Relaxed structures from a DFT study of SiHOC(CH3)(CHC(CH3)(O)) adsorbed on Sc/Si-terminated ScSi(010) (axes c < a < b)

They can include metastable forms and reference structures, such as a clean host or a free molecule. Learned potentials proposed many of the starting structures, and made any amorphous part.

A slab (C5H8O2Sc32Si33), relaxed in rev-vdW-DF2 with the first 32 atoms held:
80
Lattice="10.8048 0 0 -0.896 10.7675 0 0 0 25" pbc="T T F"
Sc 0.619 0.673 6
Sc 6.022 0.673 6
Sc 3.096 3.365 6
Sc 8.499 3.365 6
Sc 0.171 6.057 6
Sc 5.574 6.057 6
Sc 2.648 8.749 6
Sc 8.051 8.749 6
Si 3.321 0.673 6.562
Si 8.723 0.673 6.562
Si 0.395 3.365 6.562
Si 5.798 3.365 6.562
Si 2.873 6.057 6.562
Si 8.275 6.057 6.562
Si -0.053 8.749 6.562
Si 5.35 8.749 6.562
Si 4.559 2.019 8.182
Si 9.961 2.019 8.182
Si 1.634 4.711 8.182
Si 7.036 4.711 8.182
Si 4.111 7.403 8.182
Si 9.514 7.403 8.182
Si 1.186 10.095 8.182
Si 6.588 10.095 8.182
Sc 1.858 2.019 8.744
Sc 7.26 2.019 8.744
Sc 4.335 4.711 8.744
Sc 9.738 4.711 8.744
Sc 1.41 7.403 8.744
Sc 6.812 7.403 8.744
Sc 3.887 10.095 8.744
Sc 9.289 10.095 8.744
Sc 9.954 1.992 10.934
Sc 1.651 4.719 10.93
Sc 7.017 4.691 10.932
Sc 4.143 7.411 10.936
Sc 9.524 7.416 10.933
Sc 6.584 10.059 10.935
Sc 4.528 2.027 10.955
Sc 1.17 10.132 10.959
Si 7.234 1.984 11.446
Si 1.45 7.454 11.436
Si 4.336 4.707 11.54
Si 9.717 4.674 11.456
Si 6.84 7.381 11.507
Si 3.88 10.107 11.504
Si 9.291 10.084 11.542
Si 1.831 2.051 11.558
Si 0.193 6.087 12.909
Si 8.467 3.286 12.996
Si 5.59 6.083 13.118
Si 0.605 0.712 13.215
Si 6.014 0.688 13.154
Si 3.068 3.385 13.197
Si 8.048 8.703 13.184
Si 2.645 8.776 13.16
Sc 3.323 0.678 13.615
Sc 8.7 0.657 13.577
Sc 2.876 6.102 13.603
Sc 5.342 8.754 13.585
Sc 8.331 5.919 13.723
Sc -0.047 8.697 13.691
Sc 5.881 3.413 13.8
Sc 0.244 3.568 13.862
Si 0.594 6.521 15.263
H 2.094 6.078 15.524
H 10.176 2.293 15.636
O 6.57 4.05 15.582
C 9.565 4.438 15.583
O 0.12 4.874 15.776
H 8.459 2.638 16.031
C 9.484 3.023 16.131
C 7.154 5.103 16.134
C 8.526 5.344 16.09
H 5.354 6.26 16.317
H 8.873 6.242 16.611
C 6.242 6.005 16.919
H 9.774 3.017 17.198
H 6.746 6.926 17.242
H 5.884 5.466 17.811

A slab (C5H8O2Sc32Si33), relaxed in rev-vdW-DF2 with the first 32 atoms held:
80
Lattice="10.8048 0 0 -0.896 10.7675 0 0 0 25" pbc="T T F"
Sc 0.619 0.673 6
Sc 6.022 0.673 6
Sc 3.096 3.365 6
Sc 8.499 3.365 6
Sc 0.171 6.057 6
Sc 5.574 6.057 6
Sc 2.648 8.749 6
Sc 8.051 8.749 6
Si 3.321 0.673 6.562
Si 8.723 0.673 6.562
Si 0.395 3.365 6.562
Si 5.798 3.365 6.562
Si 2.873 6.057 6.562
Si 8.275 6.057 6.562
Si -0.053 8.749 6.562
Si 5.35 8.749 6.562
Si 4.559 2.019 8.182
Si 9.961 2.019 8.182
Si 1.634 4.711 8.182
Si 7.036 4.711 8.182
Si 4.111 7.403 8.182
Si 9.514 7.403 8.182
Si 1.186 10.095 8.182
Si 6.588 10.095 8.182
Sc 1.858 2.019 8.744
Sc 7.26 2.019 8.744
Sc 4.335 4.711 8.744
Sc 9.738 4.711 8.744
Sc 1.41 7.403 8.744
Sc 6.812 7.403 8.744
Sc 3.887 10.095 8.744
Sc 9.289 10.095 8.744
Sc 9.954 2.005 10.932
Sc 1.632 4.722 10.939
Sc 7.013 4.711 10.946
Sc 4.128 7.403 10.922
Sc 9.508 7.385 10.935
Sc 1.208 10.099 10.918
Sc 6.601 10.099 10.946
Sc 4.563 2.037 10.961
Si 7.255 2.014 11.53
Si 1.887 2.06 11.498
Si 4.309 4.72 11.548
Si 9.723 4.698 11.476
Si 1.41 7.393 11.5
Si 6.816 7.404 11.519
Si 9.27 10.048 11.472
Si 3.914 10.122 11.458
Si 0.613 0.666 12.926
Si 2.714 8.763 12.976
Si 0.129 6.047 13.085
Si 5.986 0.673 13.176
Si 3.09 3.376 13.208
Si 8.492 3.364 13.164
Si 5.548 6.063 13.19
Si 8.087 8.738 13.178
Sc 0.382 3.353 13.629
Sc 5.796 3.365 13.613
Sc 8.271 6.052 13.59
Sc 5.366 8.755 13.579
Sc 8.77 0.657 13.689
Sc 0.093 8.797 13.708
Sc 2.775 6.178 13.847
Sc 3.139 0.511 13.883
Si 0.218 1.021 15.279
H 0.672 2.533 15.524
O 2.09 6.923 15.609
C 1.404 9.919 15.602
H 3.515 10.665 15.684
O 1.776 0.485 15.88
C 0.967 7.432 16.106
C 0.602 8.778 16.087
H 3.269 8.948 16.12
H -0.087 5.558 16.194
C 2.813 9.945 16.179
H -0.336 9.023 16.596
C 0.1 6.437 16.833
H 9.948 6.872 17.153
H 2.767 10.27 17.234
H 0.639 6.078 17.726

A slab (C5H8O2Sc32Si33), relaxed in rev-vdW-DF2 with the first 32 atoms held:
80
Lattice="10.8048 0 0 -0.896 10.7675 0 0 0 25" pbc="T T F"
Sc 0.619 0.673 6
Sc 6.022 0.673 6
Sc 3.096 3.365 6
Sc 8.499 3.365 6
Sc 0.171 6.057 6
Sc 5.574 6.057 6
Sc 2.648 8.749 6
Sc 8.051 8.749 6
Si 3.321 0.673 6.562
Si 8.723 0.673 6.562
Si 0.395 3.365 6.562
Si 5.798 3.365 6.562
Si 2.873 6.057 6.562
Si 8.275 6.057 6.562
Si -0.053 8.749 6.562
Si 5.35 8.749 6.562
Si 4.559 2.019 8.182
Si 9.961 2.019 8.182
Si 1.634 4.711 8.182
Si 7.036 4.711 8.182
Si 4.111 7.403 8.182
Si 9.514 7.403 8.182
Si 1.186 10.095 8.182
Si 6.588 10.095 8.182
Sc 1.858 2.019 8.744
Sc 7.26 2.019 8.744
Sc 4.335 4.711 8.744
Sc 9.738 4.711 8.744
Sc 1.41 7.403 8.744
Sc 6.812 7.403 8.744
Sc 3.887 10.095 8.744
Sc 9.289 10.095 8.744
Sc 4.543 1.997 10.928
Sc 9.976 2.032 10.938
Sc 1.668 4.718 10.936
Sc 7.046 4.728 10.931
Sc 4.108 7.366 10.935
Sc 6.581 10.067 10.932
Sc 9.499 7.44 10.958
Sc 1.155 10.103 10.954
Si 9.777 4.757 11.446
Si 3.86 10.057 11.445
Si 1.861 2.012 11.537
Si 7.245 1.982 11.46
Si 4.364 4.688 11.502
Si 1.403 7.416 11.5
Si 6.816 7.392 11.541
Si 9.263 10.13 11.563
Si 8.506 3.405 12.931
Si 5.985 0.592 12.991
Si 3.128 3.386 13.114
Si 0.592 0.697 13.198
Si 5.572 6.011 13.182
Si 0.168 6.087 13.156
Si 2.641 8.762 13.153
Si 8.039 8.78 13.217
Sc 0.425 3.423 13.597
Sc 2.867 6.062 13.581
Sc 5.328 8.731 13.577
Sc -0.048 8.757 13.613
Sc 5.852 3.224 13.712
Sc 8.276 6.009 13.681
Sc 3.4 0.719 13.8
Sc 8.563 0.852 13.855
Si 9.219 3.603 15.278
O 4.071 1.351 15.596
C 7.069 1.727 15.584
H 8.19 4.778 15.579
H 6.776 10.353 15.652
O 8.431 2.154 15.829
H 5.049 10.7 16.01
C 6.969 0.313 16.133
C 4.662 2.412 16.125
C 6.035 2.647 16.072
H 2.872 3.586 16.301
H 6.387 3.55 16.58
C 3.761 3.334 16.901
H 7.234 0.307 17.206
H 4.275 4.254 17.207
H 3.405 2.81 17.804

A slab (C5H8O2Sc32Si33), relaxed in rev-vdW-DF2 with the first 32 atoms held:
80
Lattice="10.8048 0 0 -0.896 10.7675 0 0 0 25" pbc="T T F"
Sc 0.619 0.673 6
Sc 6.022 0.673 6
Sc 3.096 3.365 6
Sc 8.499 3.365 6
Sc 0.171 6.057 6
Sc 5.574 6.057 6
Sc 2.648 8.749 6
Sc 8.051 8.749 6
Si 3.321 0.673 6.562
Si 8.723 0.673 6.562
Si 0.395 3.365 6.562
Si 5.798 3.365 6.562
Si 2.873 6.057 6.562
Si 8.275 6.057 6.562
Si -0.053 8.749 6.562
Si 5.35 8.749 6.562
Si 4.559 2.019 8.182
Si 9.961 2.019 8.182
Si 1.634 4.711 8.182
Si 7.036 4.711 8.182
Si 4.111 7.403 8.182
Si 9.514 7.403 8.182
Si 1.186 10.095 8.182
Si 6.588 10.095 8.182
Sc 1.858 2.019 8.744
Sc 7.26 2.019 8.744
Sc 4.335 4.711 8.744
Sc 9.738 4.711 8.744
Sc 1.41 7.403 8.744
Sc 6.812 7.403 8.744
Sc 3.887 10.095 8.744
Sc 9.289 10.095 8.744
Sc 9.955 2.03 10.949
Sc 7.041 4.706 10.922
Sc 4.113 7.398 10.902
Sc 9.51 7.395 10.945
Sc 1.19 10.095 10.938
Sc 6.599 10.117 10.946
Sc 4.553 2.02 10.957
Sc 1.624 4.698 10.956
Si 1.864 2.019 11.535
Si 7.246 2.028 11.528
Si 4.309 4.691 11.462
Si 9.735 4.726 11.538
Si 1.38 7.362 11.495
Si 6.834 7.428 11.46
Si 3.928 10.138 11.479
Si 9.294 10.098 11.499
Si 5.58 6.054 12.903
Si 2.653 8.751 12.92
Si 8.046 8.749 13.134
Si 0.621 0.669 13.173
Si 6.022 0.687 13.199
Si 3.096 3.402 13.187
Si 8.495 3.366 13.158
Si 0.18 6.045 13.203
Sc 8.727 0.67 13.589
Sc 0.392 3.359 13.611
Sc -0.041 8.746 13.639
Sc 3.327 0.605 13.705
Sc 5.786 3.448 13.683
Sc 5.303 8.652 13.666
Sc 8.152 6.052 13.809
Sc 3.091 6.258 13.905
Si 2.24 9.028 15.274
O 7.116 5.858 15.547
H 0.801 8.383 15.512
C 4.413 7.316 15.603
H 6.746 3.25 15.809
O 2.973 7.493 15.826
H 5.149 9.424 15.767
C 5.986 5.305 15.974
C 4.753 5.938 16.013
H 6.335 8.11 16.163
C 5.274 8.403 16.217
C 6.127 3.89 16.491
H 3.938 5.367 16.474
H 5.16 3.407 16.692
H 5.017 8.562 17.279
H 6.723 3.879 17.419

A slab (C5H8O2Sc32Si33), relaxed in rev-vdW-DF2 with the first 32 atoms held:
80
Lattice="10.8048 0 0 -0.896 10.7675 0 0 0 25" pbc="T T F"
Sc 0.619 0.673 6
Sc 6.022 0.673 6
Sc 3.096 3.365 6
Sc 8.499 3.365 6
Sc 0.171 6.057 6
Sc 5.574 6.057 6
Sc 2.648 8.749 6
Sc 8.051 8.749 6
Si 3.321 0.673 6.562
Si 8.723 0.673 6.562
Si 0.395 3.365 6.562
Si 5.798 3.365 6.562
Si 2.873 6.057 6.562
Si 8.275 6.057 6.562
Si -0.053 8.749 6.562
Si 5.35 8.749 6.562
Si 4.559 2.019 8.182
Si 9.961 2.019 8.182
Si 1.634 4.711 8.182
Si 7.036 4.711 8.182
Si 4.111 7.403 8.182
Si 9.514 7.403 8.182
Si 1.186 10.095 8.182
Si 6.588 10.095 8.182
Sc 1.858 2.019 8.744
Sc 7.26 2.019 8.744
Sc 4.335 4.711 8.744
Sc 9.738 4.711 8.744
Sc 1.41 7.403 8.744
Sc 6.812 7.403 8.744
Sc 3.887 10.095 8.744
Sc 9.289 10.095 8.744
Sc 4.569 2.019 10.939
Sc 9.985 2.026 10.92
Sc 7.027 4.697 10.935
Sc 4.083 7.4 10.944
Sc 9.508 7.412 10.943
Sc 1.201 10.089 10.921
Sc 6.581 10.075 10.925
Sc 1.631 4.723 10.971
Si 1.886 2.043 11.461
Si 7.242 1.974 11.476
Si 4.328 4.703 11.521
Si 9.762 4.753 11.505
Si 6.793 7.391 11.48
Si 3.888 10.091 11.509
Si 9.29 10.087 11.489
Si 1.382 7.407 11.556
Si 8.493 3.354 12.936
Si 0.686 0.674 12.973
Si 8.007 8.762 13.081
Si 6.055 0.657 13.17
Si 3.081 3.361 13.177
Si 0.161 6.059 13.222
Si 5.561 6.052 13.16
Si 2.623 8.752 13.188
Sc 3.338 0.676 13.576
Sc 2.871 6.051 13.614
Sc 8.256 6.082 13.624
Sc 5.342 8.742 13.584
Sc 8.873 0.73 13.7
Sc 5.849 3.344 13.685
Sc -0.153 8.866 13.847
Sc 0.25 3.19 13.859
Si 8.308 3.978 15.271
H 7.057 3.016 15.527
C 10.199 1.845 15.598
O 9.986 9.6 15.625
H 1.505 2.591 15.68
O 9.657 3.167 15.943
C 9.395 0.699 16.069
H 1.262 0.868 16.101
C 8.858 10.118 16.098
C 0.805 1.864 16.171
H 7.782 8.256 16.166
H 8.45 0.949 16.564
C 7.971 9.13 16.812
H 7.015 9.573 17.122
H 0.763 2.178 17.229
H 8.498 8.761 17.707
